Relaxed structures: Fd-3m YPt2(111) on C2/c Nb2O5(100)

2 cells of YPt2(111) on 2 of Nb2O5(100), with [10-1] along [001]; the film is strained by +4.2% and +2.7% in the plane and −2.1% along its normal. The learned potential PET-MAD placed the film on the substrate, for up to three pairs of terminations. DFT then relaxed up to 6 Å on each side of the interface, with the rest of the substrate held and the rest of the film rigid, and the same atoms of each slab alone.

The interface (24 Nb, 60 O, 24 Pt and 12 Y atoms), relaxed in r2SCAN+rVV10:
120
Lattice="0 5.5447 0 -9.7361 0 0 0 0 43.2" pbc="T T F"
O -5.008 2.349 6.816
O -0.14 2.349 6.816
O -9.595 5.122 6.819
O -4.726 5.122 6.819
Nb -5.954 0.767 7.617
Nb -1.086 0.767 7.617
O -7.405 2.125 7.601
O -2.537 2.125 7.601
Nb -8.659 3.539 7.616
Nb -3.791 3.539 7.616
O -7.199 4.896 7.598
O -2.331 4.896 7.598
O -5.383 0.87 9.408
O -0.515 0.87 9.408
O -9.223 3.641 9.408
O -4.355 3.641 9.408
O -7.583 0.005 10.744
O -2.716 0.005 10.744
O -7.022 2.777 10.744
O -2.154 2.777 10.744
Nb -6.051 1.32 11.145
Nb -1.183 1.32 11.145
Nb -8.552 4.093 11.145
Nb -3.684 4.093 11.145
O -9.384 2.2 11.951
O -4.516 2.2 11.951
O -5.22 4.972 11.951
O -0.352 4.972 11.951
O -6.95 1.142 13.043
O -2.082 1.142 13.043
O -7.654 3.915 13.043
O -2.786 3.915 13.043
Nb -8.477 2.033 13.858
Nb -3.609 2.033 13.858
Nb -6.127 4.805 13.858
Nb -1.259 4.805 13.858
O -9.46 0.571 14.24
O -4.592 0.571 14.24
O -5.144 3.344 14.24
O -0.276 3.344 14.24
O -7.788 2.5 15.58
O -2.92 2.5 15.58
O -6.816 5.272 15.58
O -1.948 5.272 15.58
O -5.144 1.657 16.919
O -0.276 1.657 16.919
O -9.46 4.429 16.919
O -4.592 4.429 16.919
Nb -6.127 0.195 17.301
Nb -1.259 0.195 17.301
Nb -8.477 2.967 17.301
Nb -3.609 2.967 17.301
O -7.654 1.086 18.117
O -2.786 1.086 18.117
O -6.95 3.858 18.117
O -2.082 3.858 18.117
O -9.436 2.749 19.18
O -4.603 2.721 19.188
O -5.121 5.484 19.222
O -0.272 5.543 19.166
Nb -8.541 0.968 19.958
Nb -3.73 0.998 20.048
Nb -1.195 3.755 19.962
Nb -5.998 3.759 20.151
O -7.371 5.199 20.438
O -2.363 2.483 20.544
O -7.318 2.47 20.745
O -2.325 5.339 20.684
O -4.934 3.889 21.645
O -0.11 3.977 21.597
O -9.552 1.187 21.681
O -4.538 1.355 21.664
Nb -1.225 5.517 22.588
Nb -8.555 2.82 22.659
O -7.396 4.229 22.889
Nb -3.84 2.695 23.025
O -2.503 4.146 23.082
O -2.382 1.36 23.152
O -7.51 1.417 23.534
Nb -6.302 5.406 23.941
O -9.535 3.004 24.246
O -4.837 1.226 24.263
O -4.885 3.938 24.274
O -0.65 5.525 24.514
Y -3.146 5.354 24.947
Y -8.8 1.382 25.463
Pt -2.452 2.462 25.796
Y -5.275 2.523 26.09
Pt -7.086 4.869 26.112
Y -0.309 4.161 26.267
Pt -3.213 0.667 27.916
Pt -7.866 3.035 27.905
Pt -0.746 1.809 27.991
Pt -3.033 3.446 28.15
Pt -5.571 4.658 28.244
Pt -8.165 0.319 28.273
Y -5.503 1.967 29.587
Y -0.704 4.732 29.666
Pt -8.847 2.077 30.188
Pt -3.82 4.878 30.207
Y -2.315 2.009 30.669
Y -7.183 4.781 30.669
Pt -9.604 0.621 32.325
Pt -4.738 0.62 32.325
Pt -7.171 2.009 32.326
Pt -9.606 3.393 32.325
Pt -4.736 3.393 32.325
Pt -2.303 4.781 32.326
Y -2.317 2.006 34.006
Y -7.185 4.778 34.006
Pt -5.556 2.005 34.429
Pt -0.688 4.777 34.429
Y -8.827 2.01 35.482
Y -3.959 4.783 35.482
Pt -6.417 0.589 36.478
Pt -1.546 0.663 36.475
Pt -3.901 2.01 36.481
Pt -6.414 3.435 36.475
Pt -1.549 3.361 36.478
Pt -8.769 4.783 36.481

The strained slab of Fd-3m YPt2(111) alone (24 Pt and 12 Y atoms), relaxed in r2SCAN+rVV10:
36
Lattice="0 5.5447 0 -9.7361 0 0 0 0 25.6" pbc="T T F"
Y -8.693 1.698 7.344
Y -3.824 4.888 7.344
Pt -1.843 1.624 7.662
Pt -6.709 4.962 7.661
Y -5.514 2.026 8.481
Y -0.646 4.559 8.482
Pt -7.873 3.249 9.666
Pt -3.005 3.338 9.666
Pt -7.967 0.436 9.874
Pt -3.1 0.605 9.875
Pt -0.589 1.907 10.034
Pt -5.457 4.679 10.035
Y -5.311 1.92 11.666
Y -0.442 4.666 11.667
Pt -8.509 1.967 12.016
Pt -3.641 4.619 12.017
Y -2.094 1.907 12.504
Y -6.962 4.68 12.504
Pt -9.383 0.52 14.16
Pt -4.516 0.519 14.16
Pt -6.95 1.908 14.161
Pt -9.384 3.292 14.16
Pt -4.514 3.292 14.16
Pt -2.082 4.68 14.161
Y -2.096 1.905 15.841
Y -6.964 4.677 15.841
Pt -5.335 1.904 16.264
Pt -0.467 4.676 16.264
Y -8.606 1.909 17.317
Y -3.738 4.682 17.317
Pt -6.196 0.488 18.313
Pt -1.325 0.562 18.31
Pt -3.68 1.909 18.316
Pt -6.192 3.334 18.31
Pt -1.328 3.26 18.313
Pt -8.548 4.682 18.316

The interface (24 Nb, 60 O, 24 Pt and 12 Y atoms), relaxed in r2SCAN+rVV10:
120
Lattice="0 5.5447 0 -9.7361 0 0 0 0 44.8" pbc="T T F"
O -5.008 2.349 6.591
O -0.14 2.349 6.591
O -9.595 5.122 6.595
O -4.726 5.122 6.595
Nb -5.954 0.767 7.393
Nb -1.086 0.767 7.393
O -7.405 2.125 7.377
O -2.537 2.125 7.377
Nb -8.659 3.539 7.392
Nb -3.791 3.539 7.392
O -7.199 4.896 7.374
O -2.331 4.896 7.374
O -5.383 0.87 9.183
O -0.515 0.87 9.183
O -9.223 3.641 9.184
O -4.355 3.641 9.184
O -7.583 0.005 10.52
O -2.716 0.005 10.52
O -7.022 2.777 10.52
O -2.154 2.777 10.52
Nb -6.051 1.32 10.921
Nb -1.183 1.32 10.921
Nb -8.552 4.093 10.921
Nb -3.684 4.093 10.921
O -9.384 2.2 11.727
O -4.516 2.2 11.727
O -5.22 4.972 11.727
O -0.352 4.972 11.727
O -6.95 1.142 12.819
O -2.082 1.142 12.819
O -7.654 3.915 12.819
O -2.786 3.915 12.819
Nb -8.477 2.033 13.634
Nb -3.609 2.033 13.634
Nb -6.127 4.805 13.634
Nb -1.259 4.805 13.634
O -9.46 0.571 14.016
O -4.592 0.571 14.016
O -5.144 3.344 14.016
O -0.276 3.344 14.016
O -7.788 2.5 15.356
O -2.92 2.5 15.356
O -6.816 5.272 15.356
O -1.948 5.272 15.356
O -5.144 1.657 16.695
O -0.276 1.657 16.695
O -9.46 4.429 16.695
O -4.592 4.429 16.695
Nb -6.127 0.195 17.077
Nb -1.259 0.195 17.077
Nb -8.477 2.967 17.077
Nb -3.609 2.967 17.077
O -7.654 1.086 17.893
O -2.786 1.086 17.893
O -6.95 3.858 17.893
O -2.082 3.858 17.893
O -0.347 0.026 18.988
O -5.232 0.062 19.012
O -9.378 2.829 19.002
O -4.518 2.799 18.992
Nb -8.526 0.933 19.71
Nb -6.061 3.716 19.729
Nb -3.68 0.969 19.834
Nb -1.205 3.731 19.77
O -7.012 2.235 20.216
O -2.191 2.272 20.188
O -7.592 5.002 20.226
O -2.692 5.046 20.18
O -9.399 1.415 21.417
O -5.193 4.164 21.45
O -0.74 4.117 21.737
O -4.116 1.323 21.829
O -7.425 3.107 22.945
O -7.124 0.343 22.951
Nb -8.532 1.567 23.018
Nb -6.034 4.336 23.073
Nb -1.008 4.24 23.524
Nb -3.946 1.465 23.652
O -9.565 0.141 24.047
O -2.452 0.032 24.07
O -2.47 2.865 24.071
O -9.61 2.806 24.191
O -5.062 2.931 24.176
O -4.998 5.524 24.321
Y -1.173 1.435 25.352
Y -3.772 4.202 25.684
Pt -3.561 1.44 27.272
Pt -5.851 0.062 27.622
Pt -5.84 2.816 27.605
Pt -8.547 4.214 27.601
Pt -1.217 5.483 27.638
Pt -1.198 2.9 27.66
Y -8.443 1.432 28.56
Y -3.63 4.194 29.14
Pt -2.202 1.408 29.609
Pt -6.901 4.184 29.613
Y -5.369 1.423 30.133
Y -0.256 4.2 30.17
Pt -7.784 0.026 31.759
Pt -2.914 0.027 31.759
Pt -0.481 1.415 31.76
Pt -7.782 2.799 31.759
Pt -2.916 2.799 31.759
Pt -5.349 4.187 31.76
Y -5.335 1.394 33.407
Y -0.467 4.167 33.407
Pt -8.601 1.414 33.9
Pt -3.733 4.186 33.9
Y -2.11 1.397 34.332
Y -6.978 4.17 34.332
Pt -9.598 0.128 36.01
Pt -4.34 0.17 36.019
Pt -6.945 1.194 35.974
Pt -9.208 2.942 36.019
Pt -4.73 2.9 36.01
Pt -2.077 3.967 35.974
Y -2.012 1.361 37.595
Y -6.88 4.134 37.595
Pt -5.454 1.439 38.191
Pt -0.586 4.211 38.191

The strained slab of Fd-3m YPt2(111) alone (24 Pt and 12 Y atoms), relaxed in r2SCAN+rVV10:
36
Lattice="0 5.5447 0 -9.7361 0 0 0 0 25.6" pbc="T T F"
Y -8.634 1.417 6.815
Y -3.766 4.19 6.815
Pt -3.805 1.629 8.149
Pt -6.364 2.653 8.133
Pt -1.115 2.718 8.128
Pt -8.674 4.401 8.149
Pt -1.496 5.425 8.133
Pt -5.983 5.49 8.128
Y -8.629 1.425 9.899
Y -3.761 4.197 9.899
Pt -2.126 1.419 10.231
Pt -6.994 4.192 10.231
Y -5.409 1.425 10.738
Y -0.541 4.197 10.738
Pt -7.818 0.037 12.406
Pt -2.948 0.037 12.406
Pt -0.515 1.425 12.406
Pt -7.816 2.809 12.406
Pt -2.95 2.809 12.406
Pt -5.383 4.198 12.406
Y -5.369 1.405 14.054
Y -0.501 4.177 14.054
Pt -8.635 1.424 14.546
Pt -3.767 4.197 14.546
Y -2.143 1.408 14.978
Y -7.011 4.18 14.978
Pt -6.979 1.205 16.621
Pt -2.111 3.977 16.621
Pt -9.632 0.138 16.656
Pt -4.374 0.18 16.665
Pt -4.764 2.911 16.656
Pt -9.242 2.953 16.665
Y -2.045 1.372 18.242
Y -6.913 4.144 18.242
Pt -5.488 1.45 18.838
Pt -0.62 4.222 18.838
